Relaxed point defects in SiO2 (P41212)

Each is one defect in a periodic cell, named by the atoms that it adds and removes. Nearby atoms may have rearranged, and its site needn't be the most stable one. Unless it was free, the lattice is the bulk crystal's, which may come from another functional.

One interstitial O atom (O17Si8, net moment 2 μB), relaxed in r2SCAN with the lattice free:
25
Lattice="-5.0018 -4.9975 -0.0262 -0.0323 -5.0045 -7.3295 9.9525 -10.0225 -14.6044" pbc="T T T"
Si 6.193 -18.711 -21.899
O 6.623 -17.382 -21.09
O 4.92 -16.704 -19.219
Si 3.684 -16.289 -18.272
O 4.121 -15.036 -17.35
O 8.282 -12.555 -17.329
Si 3.72 -13.774 -16.424
O 2.492 -14.193 -15.468
O 4.995 -13.331 -15.544
Si 1.228 -13.694 -14.599
O 1.647 -12.371 -13.777
O 5.78 -9.88 -13.578
Si 6.217 -11.198 -12.755
O -0.061 -11.697 -11.906
O 2.443 -10.831 -11.812
Si -1.301 -11.272 -10.962
O -0.846 -10.047 -10.016
O 3.299 -7.551 -10.04
Si -1.25 -8.771 -9.122
O -2.474 -9.17 -8.15
O 0.022 -8.328 -8.238
O 0.811 -4.844 -6.231
Si 1.231 -6.185 -5.443
O -2.517 -5.8 -4.537
O -3.95 -6.021 -1.665
